Relaxed surfaces of Ti5Si3N (P63/mcm)

Miller indices refer to the conventional cell with roughly a = 7.4 Å, c = 5.1 Å. A slab's termination, or an adsorbate's site, needn't be the most stable one. Unless it was free, the lattice is the bulk crystal's, which may come from another functional.

A (21-31) slab (10 N, 30 Si and 50 Ti atoms), relaxed in r2SCAN with the first 30 atoms held:
90
Lattice="9.0179 0 0 2.8502 12.3627 0 0 0 25.312" pbc="T T F"
Ti 2.904 1.536 10.746
Ti 5.981 0.7 11.02
Si 7.639 4.847 11.035
N 4.415 5.424 11.385
Si 10.21 6 11.735
Ti 2.85 10.147 11.75
Ti 5.927 9.311 12.025
Ti 7.453 2.508 12.116
Ti 2.984 4.173 12.344
Si 6.851 12.045 12.33
Si 0.964 2.091 12.434
Ti 3.759 7.156 12.435
Si 7.96 0.009 12.528
N 5.887 7.232 12.481
Ti 8.015 7.307 12.527
Si 4.923 2.419 12.632
Ti 8.791 10.291 12.618
Ti 4.322 11.955 12.847
Ti 5.847 5.152 12.938
Ti 8.924 4.316 13.212
Si 10.582 8.463 13.228
N 7.359 9.04 13.577
Ti 2.944 1.4 13.943
Si 4.136 9.616 13.927
Ti 6.021 0.565 14.217
Ti 10.396 6.124 14.308
Si 6.945 3.298 14.522
Ti 5.927 7.788 14.536
Si 3.908 5.707 14.626
Ti 6.703 10.772 14.628
Ti 5.942 2.694 7.447
Si 7.377 11.339 7.397
Ti 4.589 7.319 7.73
Ti 9.079 2.094 7.835
Si 9.909 4.618 7.901
Si 4.786 4.862 8.036
N 11.854 12.354 7.965
Si 7.131 7.432 8.068
Ti 6.971 0.037 8.197
Si 2.109 7.791 8.247
Ti 8.983 9.423 8.18
Ti 2.097 0.071 8.252
Ti 2.903 3.086 8.438
Ti 7.36 4.774 8.378
Ti 2.908 10.413 8.644
Si 4.57 1.061 8.71
Ti 5.843 9.534 8.662
N 1.46 1.78 9.208
Ti 9.027 6.495 9.446
Si 7.317 2.435 9.568
Ti 2.983 5.722 9.803
Si 3.874 8.376 10.028
Ti 7.367 11.19 9.981
Ti 9.071 0.575 10.229
Si 9.947 10.884 10.21
N 2.935 3.588 10.338
Ti 9.816 3.552 10.31
Si 7.77 8.65 10.277
Ti 5.1 3.717 10.396
Ti 5.825 6.68 10.416
Si 4.82 11.165 10.421
Ti 10.353 8.363 10.657
N 8.836 10.868 14.618
Ti 10.973 10.897 14.647
Ti 8.868 1.518 14.747
Si 1.852 3.591 14.699
Si 7.887 6.078 14.937
Ti 4.417 3.231 15.001
Ti 8.776 8.752 15.136
Si 4.469 12.028 15.408
Ti 2.784 7.955 15.495
N 7.441 0.277 15.733
Si 4.332 1.016 16.264
Ti 5.919 4.941 16.268
Ti 8.953 4.106 16.471
Ti 8.863 11.355 16.523
Ti 4.412 9.684 16.585
Ti 6.833 2.015 16.667
Si 9.692 6.843 16.687
N 8.853 2.003 16.931
Ti 1.934 2.187 16.893
Ti 2.764 5.029 16.886
Si 4.691 7.064 16.898
Si 6.989 9.574 16.934
Si 10.866 9.801 17.041
Ti 11.707 12.347 17.107
Ti 7.219 7.124 17.242
Ti 5.854 11.731 17.545
Si 4.561 3.093 17.563
N 1.472 3.923 17.616

A (11-20) slab (6 N, 18 Si and 30 Ti atoms), relaxed in r2SCAN:
54
Lattice="5.1522 0 0 0 12.8191 0 0 0 25.4931" pbc="T T F"
Si 3.864 2.498 7.482
Si 3.864 10.321 7.482
Ti 3.864 0 7.604
Ti 1.288 1.511 8.279
Ti 1.288 11.309 8.279
Si 3.864 6.41 8.457
Ti 2.613 4.213 8.97
Ti 5.116 4.213 8.97
Ti 2.613 8.606 8.97
Ti 5.116 8.606 8.97
N 0.02 0 9.068
N 2.556 0 9.068
Si 1.288 6.41 9.575
Ti 3.864 1.475 9.969
Ti 3.864 11.345 9.969
Si 1.288 2.641 10.55
Si 1.288 10.178 10.55
Ti 1.288 0 10.768
Ti 3.864 6.41 11.111
Si 3.864 3.818 11.213
Si 3.864 9.001 11.213
Ti 1.288 4.945 11.862
Ti 1.288 7.874 11.862
Si 3.864 0 12.087
Ti 0 2.158 12.747
Ti 2.576 2.158 12.747
N 0 6.41 12.747
N 2.576 6.41 12.747
Ti 0 10.661 12.747
Ti 2.576 10.661 12.747
Si 1.288 0 13.406
Ti 3.864 4.945 13.631
Ti 3.864 7.874 13.631
Si 1.288 3.818 14.281
Si 1.288 9.001 14.281
Ti 1.288 6.41 14.382
Ti 3.864 0 14.725
Si 3.864 2.641 14.943
Si 3.864 10.178 14.943
Ti 1.288 1.475 15.524
Ti 1.288 11.345 15.524
Si 3.864 6.41 15.918
N 2.596 0 16.425
N 5.132 0 16.425
Ti 0.036 4.213 16.523
Ti 2.54 4.213 16.523
Ti 0.036 8.606 16.523
Ti 2.54 8.606 16.523
Si 1.288 6.41 17.037
Ti 3.864 1.511 17.215
Ti 3.864 11.309 17.215
Ti 1.288 0 17.889
Si 1.288 2.498 18.011
Si 1.288 10.321 18.011

A (21-32) slab (12 N, 36 Si and 60 Ti atoms), relaxed in r2SCAN:
108
Lattice="9.0179 0 0 3.1306 15.3575 0 0 0 24.7006" pbc="T T F"
Ti 4.53 7.031 7.279
Ti 6.475 14.646 7.419
Si 4.408 9.715 7.493
Si 1.94 6.649 7.639
Ti 5.916 0.378 7.786
N 6.027 2.404 7.798
Ti 6.361 11.351 7.786
Si 8.382 13.131 7.839
Si 6.974 6.733 7.857
Ti 7.998 2.41 8.148
N 7.717 9.925 8.103
Si 4.481 13.307 8.149
Ti 3.968 2.379 8.199
Ti 9.068 5.17 8.393
Ti 9.002 8.52 8.438
Ti 10.946 13.081 8.449
Ti 5.979 4.395 8.53
Si 10.914 10.498 8.56
Si 1.456 3.049 8.857
Ti 1.491 0.426 9.021
Ti 3.181 8.265 9.103
Ti 6.239 9.053 9.236
Si 7.934 0.159 9.3
Ti 3.142 5.032 9.409
Si 4.008 0.321 9.646
Ti 8.376 11.134 9.637
N 4.594 3.47 9.724
N 6.25 11.18 9.747
Si 5.167 6.675 9.754
Ti 4.078 11.238 9.793
Si 10.255 6.849 10.039
Ti 6.003 1.961 10.167
Ti 6.153 13.262 10.222
Ti 9.152 14.089 10.197
Si 7.759 3.905 10.284
Ti 7.715 6.472 10.317
Ti 9.164 1.77 10.842
Si 10.589 11.945 10.8
Ti 10.63 9.336 10.861
Ti 3.122 2.584 11.026
Si 8.096 8.917 11.075
Ti 3.284 13.884 11.107
Ti 5.231 4.619 11.415
Si 4.139 9.128 11.364
N 3.102 4.638 11.47
N 4.726 12.349 11.457
Si 2.107 0.207 11.565
Ti 0.974 4.715 11.566
Ti 6.147 10.788 11.791
Si 7.206 0.382 11.869
Ti 3.07 6.705 11.96
Ti 6.096 7.568 12.039
Si 7.943 12.709 12.023
Ti 7.773 15.298 12.08
Ti 7.6 2.859 12.621
Si 7.429 5.448 12.678
Ti 9.276 10.59 12.661
Ti 3.285 11.452 12.74
Si 5.036 2.418 12.831
Ti 9.225 7.369 12.909
Si 1.117 2.593 13.136
Ti 5.381 13.443 13.135
N 1.628 5.808 13.244
N 3.252 13.52 13.231
Si 2.215 9.03 13.337
Ti 10.142 13.538 13.286
Ti 3.071 4.273 13.594
Si 7.277 9.24 13.626
Ti 0.102 0.216 13.674
Ti 4.743 8.821 13.839
Ti 3.078 1.03 13.859
Si 4.783 6.212 13.901
Ti 7.658 11.686 14.383
Si 7.614 14.252 14.416
Ti 6.239 0.839 14.533
Ti 6.22 4.069 14.503
Ti 9.22 4.896 14.478
Si 5.118 11.309 14.662
Ti 2.276 6.919 14.908
Si 10.206 11.483 14.946
N 9.122 6.977 14.954
N 10.779 14.687 14.976
Si 8.234 2.478 15.054
Ti 6.996 7.023 15.063
Ti 3.212 13.125 15.292
Si 4.308 2.64 15.4
Ti 9.133 9.104 15.465
Ti 3.174 9.892 15.597
Ti 1.733 2.374 15.68
Si 4.899 15.108 15.844
Si 4.458 7.659 16.141
Ti 9.394 13.763 16.171
Ti 4.427 5.076 16.251
Ti 6.37 9.637 16.263
Ti 6.304 12.987 16.308
Ti 8.274 0.421 16.502
Ti 4.244 0.389 16.552
Si 1.874 4.85 16.551
N 7.655 8.232 16.598
Si 8.399 11.424 16.843
N 6.215 0.396 16.902
Ti 6.326 2.421 16.915
Si 6.99 5.026 16.862
Ti 9.011 6.806 16.914
Si 4.415 11.509 17.062
Si 1.947 8.442 17.208
Ti 8.897 3.512 17.282
Ti 10.843 11.126 17.422

A (11-21) slab (8 N, 24 Si and 40 Ti atoms), relaxed in r2SCAN with the first 25 atoms held:
72
Lattice="9.0179 0 0 -0.0935 9.0174 0 0 0 26.5153" pbc="T T F"
Ti 5.847 3.82 11.796
Ti 3.759 5.887 11.796
Ti 8.924 2.943 11.858
N 5.887 5.949 11.858
Ti 8.015 6.011 11.921
Ti 5.927 8.077 11.921
Ti 2.85 8.954 11.858
Ti 8.791 8.883 12.735
Si 6.945 1.637 12.882
Si 1.564 6.961 12.882
Si 1.886 1.906 13.154
Ti 4.415 1.424 13.361
Ti 1.378 4.43 13.361
N 7.359 7.436 13.361
Si 3.908 3.948 13.569
Si 7.867 4.218 13.841
Si 4.136 7.91 13.841
Ti 5.927 5.989 13.987
Ti 8.791 6.795 14.801
Ti 6.703 8.861 14.801
Ti 8.964 2.034 14.927
Ti 5.887 2.911 14.864
Ti 2.85 5.917 14.864
N 8.831 8.923 14.864
Ti 1.941 8.985 14.927
Ti 6.843 4.597 7.392
Ti 4.526 6.89 7.392
Si 7.03 7.103 7.487
N 1.335 1.349 7.654
Si 7.245 2.131 7.874
Si 2.056 7.267 7.874
Ti 0.08 0.08 8.112
Ti 2.891 0.93 8.747
Ti 0.9 2.901 8.747
Ti 8.952 5.917 8.713
Ti 5.824 9.013 8.713
N 2.994 3.025 8.803
Ti 5.034 3.074 9.038
Ti 3.021 5.065 9.038
Ti 5.858 5.919 9.748
Si 7.6 3.921 9.761
Si 3.842 7.641 9.761
Si 7.765 7.846 10.051
Ti 7.467 1.386 10.352
N 4.42 4.466 10.402
Ti 1.309 7.481 10.352
Si 1.009 1.02 10.584
Si 4.916 1.237 10.798
Si 1.186 4.928 10.798
Ti 2.983 3.014 11.033
Ti 2.792 2.821 15.681
Si 4.588 0.932 15.917
Si 0.884 4.598 15.917
Si 4.791 4.841 16.174
Ti 7.361 4.468 16.326
Ti 4.392 7.407 16.326
N 1.38 1.394 16.405
Si 6.958 7.03 16.666
Ti 8.84 8.932 16.926
Si 7.225 1.943 17.026
Si 1.868 7.244 17.026
Ti 2.832 0.78 17.694
Ti 0.751 2.84 17.694
Ti 4.874 2.897 17.789
Ti 2.846 4.904 17.789
N 2.848 2.877 18.029
Ti 8.931 5.809 18.043
Ti 5.717 8.99 18.043
Ti 5.746 5.805 18.536
Si 7.36 3.733 18.772
Si 3.657 7.399 18.772
Si 7.574 7.653 18.944

A (20-21) slab (8 N, 24 Si and 40 Ti atoms), relaxed in r2SCAN with the first 28 atoms held:
72
Lattice="7.4011 0 0 3.7006 12.1353 0 0 0 25.3975" pbc="T T F"
Ti 0.848 2.505 10.638
Ti 1.696 5.469 10.752
Si 4.371 5.469 10.752
Ti 8.249 8.432 10.865
Ti 3.701 9.878 10.978
Si 8.916 11.23 11.244
N 7.401 6.562 11.432
Si 5.886 1.895 11.62
Ti 3.701 3.246 11.885
Ti 6.553 4.693 11.999
Si 3.031 7.656 12.112
Ti 5.705 7.656 12.112
Ti 6.553 10.619 12.226
Ti 3.701 12.066 12.339
Si 2.185 1.282 12.605
N 7.401 8.75 12.793
Si 1.515 4.082 12.98
Ti 3.701 5.434 13.246
Ti 8.249 6.88 13.359
Si 4.371 9.844 13.473
Ti 9.097 9.844 13.473
Ti 4.549 0.672 13.586
Ti 7.401 2.118 13.7
Si 5.216 3.47 13.966
N 7.401 10.937 14.153
Si 5.886 6.27 14.341
Ti 3.701 7.621 14.607
Ti 6.553 9.068 14.72
N 4.064 11.978 7.532
Si 5.277 7.681 7.683
Ti 7.633 8.528 7.868
Ti 1.591 1.143 8.101
Si 4.231 1.242 8.064
Ti 4.564 10.288 8.107
Ti 3.88 5.364 8.201
Si 8.979 6.492 8.344
Ti 8.158 4.066 8.386
N 7.366 2.272 8.639
Si 9.556 9.824 8.927
Ti 6.494 0.403 9.032
Ti 7.316 11 9.104
Si 3.043 3.185 9.229
Ti 5.681 3.248 9.464
Ti 3.54 7.677 9.517
Ti 6.549 6.267 9.552
Si 5.912 8.892 9.804
N 7.364 4.363 10.124
Si 5.164 11.879 10.267
Ti 3.663 1.044 10.545
Ti 5.711 12.015 14.76
Si 10.432 11.984 14.845
Ti 2.826 2.878 14.858
Ti 7.439 4.326 15.034
N 3.726 1.039 15.45
Si 2.261 5.624 15.372
Si 8.881 8.581 15.761
Ti 8.243 11.238 16.037
Ti 5.418 2.104 16.124
Ti 3.877 9.782 16.095
Ti 4.631 4.893 16.245
Si 8.052 2.164 16.316
Ti 7.476 6.465 16.537
Si 5.193 7.576 16.717
N 3.724 3.178 16.992
Ti 2.936 1.324 17.171
Si 5.824 11.03 17.22
Ti 2.014 4.148 17.357
Ti 2.754 7.207 17.437
Ti 10.907 12.124 17.378
Si 6.818 4.073 17.494
Ti 7.131 8.966 17.677
Si 9.509 9.763 17.893
